Relaxed crystal structures

Gd3Y13O23 (P1), relaxed in r2SCAN:
{"group": "P1", "cell": {"a": 9.232, "b": 9.223, "c": 9.221, "alpha": 109.48, "beta": 109.38, "gamma": 109.53}, "sites": [["Gd", "1a", 0, 0, 0], ["Gd", "1a", 0.7732, 0.2551, 0.031], ["Gd", "1a", 0.2609, 0.4848, 0.292], ["Y", "1a", 0.0293, 0.2231, 0.7435], ["Y", "1a", 0.8119, 0.5331, 0.7796], ["Y", "1a", 0.0296, 0.7223, 0.2484], ["Y", "1a", 0.063, 0.5052, 0.5635], ["Y", "1a", 0.2802, 0.2541, 0.5312], ["Y", "1a", 0.2808, 0.7525, 0.0306], ["Y", "1a", 0.3089, 0.0356, 0.7784], ["Y", "1a", 0.5001, 1.0072, 0.5004], ["Y", "1a", 0.5302, 0.787, 0.8136], ["Y", "1a", 0.5309, 0.2871, 0.314], ["Y", "1a", 0.5586, 0.505, 0.0619], ["Y", "1a", 0.7474, 0.9718, 0.2807], ["Y", "1a", 0.7822, 0.7554, 0.5314], ["O", "1a", 0.0086, 0.2223, 0.4862], ["O", "1a", 0.0104, 0.4952, 0.3003], ["O", "1a", 0.0417, 0.4833, 0.7978], ["O", "1a", 0.0488, 0.9866, 0.7697], ["O", "1a", 0.0519, 0.7917, 0.04], ["O", "1a", 0.2366, 0.9838, 0.4983], ["O", "1a", 0.2518, 0.2144, 0.2631], ["O", "1a", 0.2681, 0.7866, 0.7926], ["O", "1a", 0.2942, 0.7295, 0.2732], ["O", "1a", 0.3102, 0.2959, 0.7983], ["O", "1a", 0.3223, 0.5248, 0.5688], ["O", "1a", 0.5093, 0.7142, 0.0208], ["O", "1a", 0.5166, 0.5294, 0.2959], ["O", "1a", 0.52, 0.0259, 0.2583], ["O", "1a", 0.5339, 0.2427, 0.0592], ["O", "1a", 0.5504, 0.2859, 0.5725], ["O", "1a", 0.5445, 0.0108, 0.7573], ["O", "1a", 0.7358, 0.7391, 0.7571], ["O", "1a", 0.7482, 0.9925, 0.5383], ["O", "1a", 0.7649, 0.4867, 0.9894], ["O", "1a", 0.792, 0.027, 0.0718], ["O", "1a", 0.8123, 0.5149, 0.5195], ["O", "1a", 0.8226, 0.7662, 0.3023]]}

La4GdO7 (R-3m), relaxed in r2SCAN:
{"group": "R-3m", "cell": {"a": 3.856, "c": 45.748}, "sites": [["Gd", "3a", 0, 0, 0], ["La", "6c", 0, 0, 0.2704], ["La", "6c", 0, 0, 0.1328], ["O", "6c", 0, 0, 0.3586], ["O", "6c", 0, 0, 0.0787], ["O", "6c", 0, 0, 0.2159], ["O", "3b", 0, 0, 0.5]]}

La13Gd3O23 (P3m1), relaxed in r2SCAN:
{"group": "P3m1", "cell": {"a": 7.802, "c": 12.156}, "sites": [["Gd", "3d", 0.1673, 0.8327, 0.12], ["La", "1c", "2/3", "1/3", 0.1115], ["La", "1b", "1/3", "2/3", 0.3716], ["La", "3d", 0.8331, 0.1669, 0.365], ["La", "3d", 0.1666, 0.8334, 0.6171], ["La", "1c", "2/3", "1/3", 0.6182], ["La", "1b", "1/3", "2/3", 0.8788], ["La", "3d", 0.8367, 0.1633, 0.8755], ["O", "1a", 0, 0, -0.0137], ["O", "3d", 0.489, 0.511, 0.0023], ["O", "3d", 0.8382, 0.1618, 0.1614], ["O", "3d", 0.1691, 0.8309, 0.3071], ["O", "1c", "2/3", "1/3", 0.3057], ["O", "1a", 0, 0, 0.4869], ["O", "3d", 0.5044, 0.4956, 0.4878], ["O", "1b", "1/3", "2/3", 0.6674], ["O", "3d", 0.8332, 0.1668, 0.6717], ["O", "3d", 0.1662, 0.8338, 0.816], ["O", "1c", "2/3", "1/3", 0.8278]]}

La4GdO7 (Cm), relaxed in r2SCAN:
{"group": "Cm", "cell": {"a": 25.297, "b": 3.895, "c": 9.084, "beta": 116.62}, "sites": [["Gd", "2a", 0.0155, 0, 0.318], ["Gd", "2a", 0.4159, 0, 0.9162], ["La", "2a", 0.6166, 0, 0.7131], ["La", "2a", 0.2148, 0, 0.1135], ["La", "2a", 0.8171, 0, 0.5203], ["La", "2a", 0.3807, 0, 0.2851], ["La", "2a", 0.9817, 0, 0.683], ["La", "2a", 0.578, 0, 0.0867], ["La", "2a", 0.1804, 0, 0.4823], ["La", "2a", 0.7843, 0, 0.888], ["O", "2a", 0.9974, 0, -0.0002], ["O", "2a", 0.5988, 0, 0.3945], ["O", "2a", 0.2021, 0, 0.8063], ["O", "2a", 0.8018, 0, 0.1965], ["O", "2a", 0.4018, 0, 0.6014], ["O", "2a", 0.0618, 0, 0.5937], ["O", "2a", 0.661, 0, 0.0026], ["O", "2a", 0.2621, 0, 0.4054], ["O", "2a", 0.8664, 0, 0.8099], ["O", "2a", 0.9402, 0, 0.3823], ["O", "2a", 0.5372, 0, 0.792], ["O", "2a", 0.136, 0, 0.1951], ["O", "2a", 0.7378, 0, 0.5991], ["O", "2a", 0.3435, 0, 0.9975]]}

La5GdO8 (P3m1), relaxed in r2SCAN:
{"group": "P3m1", "cell": {"a": 3.929, "c": 18.781}, "sites": [["Gd", "1b", "1/3", "2/3", 0.0836], ["La", "1c", "2/3", "1/3", 0.242], ["La", "1b", "1/3", "2/3", 0.4028], ["La", "1c", "2/3", "1/3", 0.5687], ["La", "1b", "1/3", "2/3", 0.7296], ["La", "1c", "2/3", "1/3", 0.8963], ["O", "1c", "2/3", "1/3", 0.111], ["O", "1b", "1/3", "2/3", 0.2065], ["O", "1a", 0, 0, 0.3217], ["O", "1c", "2/3", "1/3", 0.4377], ["O", "1b", "1/3", "2/3", 0.5331], ["O", "1a", 0, 0, 0.6487], ["O", "1c", "2/3", "1/3", 0.7645], ["O", "1b", "1/3", "2/3", 0.8609]]}

La2GdO4 (P-3m1), relaxed in r2SCAN:
{"group": "P-3m1", "cell": {"a": 3.895, "c": 18.629}, "sites": [["Gd", "2d", "1/3", "2/3", 0.0901], ["La", "2d", "1/3", "2/3", 0.7486], ["La", "2d", "1/3", "2/3", 0.4155], ["O", "2d", "1/3", "2/3", 0.8806], ["O", "2d", "1/3", "2/3", 0.2149], ["O", "2c", 0, 0, 0.3332], ["O", "2d", "1/3", "2/3", 0.5482]]}

La2GdO4 (P63/mmc), relaxed in r2SCAN:
{"group": "P6_3/mmc", "cell": {"a": 3.889, "c": 37.99}, "sites": [["Gd", "4f", "1/3", "2/3", 0.2012], ["La", "4f", "1/3", "2/3", 0.8779], ["La", "4f", "1/3", "2/3", 0.0415], ["O", "4f", "1/3", "2/3", 0.8131], ["O", "4f", "1/3", "2/3", 0.1401], ["O", "4e", 0, 0, 0.0819], ["O", "4f", "1/3", "2/3", 0.9764]]}

La6Gd2O11 (P63/mmc), relaxed in r2SCAN:
{"group": "P6_3/mmc", "cell": {"a": 3.901, "c": 50.278}, "sites": [["Gd", "4f", "1/3", "2/3", 0.7869], ["La", "4f", "1/3", "2/3", 0.0303], ["La", "4f", "1/3", "2/3", 0.9071], ["La", "4f", "1/3", "2/3", 0.1535], ["O", "2a", 0, 0, 0], ["O", "4f", "1/3", "2/3", 0.9562], ["O", "4f", "1/3", "2/3", 0.0794], ["O", "4e", 0, 0, 0.1233], ["O", "4f", "1/3", "2/3", 0.833], ["O", "4f", "1/3", "2/3", 0.2024]]}

La6Gd2O11 (P63mc), relaxed in r2SCAN:
{"group": "P6_3mc", "cell": {"a": 3.904, "c": 50.08}, "sites": [["La", "2a", 0, 0, 0], ["La", "2a", 0, 0, 0.1236], ["La", "2a", 0, 0, 0.2471], ["La", "2b", "1/3", "2/3", 0.0609], ["La", "2b", "1/3", "2/3", 0.1844], ["La", "2b", "1/3", "2/3", 0.308], ["Gd", "2a", 0, 0, 0.3678], ["Gd", "2b", "1/3", "2/3", 0.9401], ["O", "2a", 0, 0, 0.0741], ["O", "2a", 0, 0, 0.1977], ["O", "2a", 0, 0, 0.3216], ["O", "2a", 0, 0, 0.4508], ["O", "2b", "1/3", "2/3", 0.11], ["O", "2b", "1/3", "2/3", 0.2335], ["O", "2b", "1/3", "2/3", 0.3564], ["O", "2b", "1/3", "2/3", 0.5301], ["O", "2b", "1/3", "2/3", 0.6538], ["O", "2b", "1/3", "2/3", 0.7774], ["O", "2b", "1/3", "2/3", 0.9864]]}

GdAc5O8 (P3m1), relaxed in r2SCAN:
{"group": "P3m1", "cell": {"a": 4.067, "c": 19.332}, "sites": [["Gd", "1b", "1/3", "2/3", 0.0821], ["Ac", "1c", "2/3", "1/3", 0.2369], ["Ac", "1b", "1/3", "2/3", 0.3988], ["Ac", "1c", "2/3", "1/3", 0.5664], ["Ac", "1b", "1/3", "2/3", 0.7283], ["Ac", "1c", "2/3", "1/3", 0.897], ["O", "1c", "2/3", "1/3", 0.1068], ["O", "1b", "1/3", "2/3", 0.1997], ["O", "1a", 0, 0, 0.3163], ["O", "1c", "2/3", "1/3", 0.4346], ["O", "1b", "1/3", "2/3", 0.529], ["O", "1a", 0, 0, 0.6462], ["O", "1c", "2/3", "1/3", 0.7644], ["O", "1b", "1/3", "2/3", 0.859]]}

Pr5GdO8 (P3m1), relaxed in r2SCAN:
{"group": "P3m1", "cell": {"a": 3.894, "c": 18.647}, "sites": [["Gd", "1b", "1/3", "2/3", 0.0836], ["Pr", "1c", "2/3", "1/3", 0.2428], ["Pr", "1b", "1/3", "2/3", 0.4043], ["Pr", "1c", "2/3", "1/3", 0.5691], ["Pr", "1b", "1/3", "2/3", 0.7307], ["Pr", "1c", "2/3", "1/3", 0.8964], ["O", "1c", "2/3", "1/3", 0.1117], ["O", "1b", "1/3", "2/3", 0.2072], ["O", "1a", 0, 0, 0.3222], ["O", "1c", "2/3", "1/3", 0.4385], ["O", "1b", "1/3", "2/3", 0.5334], ["O", "1a", 0, 0, 0.6489], ["O", "1c", "2/3", "1/3", 0.7648], ["O", "1b", "1/3", "2/3", 0.861]]}

La6Gd2O11 (P-3m1), relaxed in r2SCAN:
{"group": "P-3m1", "cell": {"a": 3.905, "c": 24.757}, "sites": [["Gd", "2d", "1/3", "2/3", 0.5676], ["La", "2d", "1/3", "2/3", 0.0616], ["La", "2d", "1/3", "2/3", 0.8117], ["La", "2d", "1/3", "2/3", 0.3114], ["O", "1a", 0, 0, 0], ["O", "2d", "1/3", "2/3", 0.9113], ["O", "2d", "1/3", "2/3", 0.1612], ["O", "2c", 0, 0, 0.25], ["O", "2d", "1/3", "2/3", 0.6613], ["O", "2d", "1/3", "2/3", 0.4105]]}

La6Gd2O11 (Pm), relaxed in r2SCAN:
{"group": "Pm", "cell": {"a": 6.784, "b": 3.898, "c": 12.275, "beta": 90.09}, "sites": [["Gd", "1a", 0.336, 0, 0.121], ["Gd", "1b", 0.8258, 0.5, 0.1236], ["La", "1b", 0.164, 0.5, 0.3637], ["La", "1a", 0.6652, 0, 0.3673], ["La", "1a", 0.3341, 0, 0.611], ["La", "1b", 0.8344, 0.5, 0.6161], ["La", "1b", 0.1746, 0.5, 0.8676], ["La", "1a", 0.6598, 0, 0.8718], ["O", "1b", 0.4992, 0.5, -0.0062], ["O", "1b", 0.163, 0.5, 0.1627], ["O", "1a", 0.665, 0, 0.1648], ["O", "1a", 0.3328, 0, 0.3079], ["O", "1b", 0.8308, 0.5, 0.3093], ["O", "1a", -0.0012, 0, 0.4856], ["O", "1b", 0.4998, 0.5, 0.4861], ["O", "1b", 0.1678, 0.5, 0.6644], ["O", "1a", 0.6661, 0, 0.6669], ["O", "1a", 0.3334, 0, 0.8102], ["O", "1b", 0.837, 0.5, 0.8161]]}
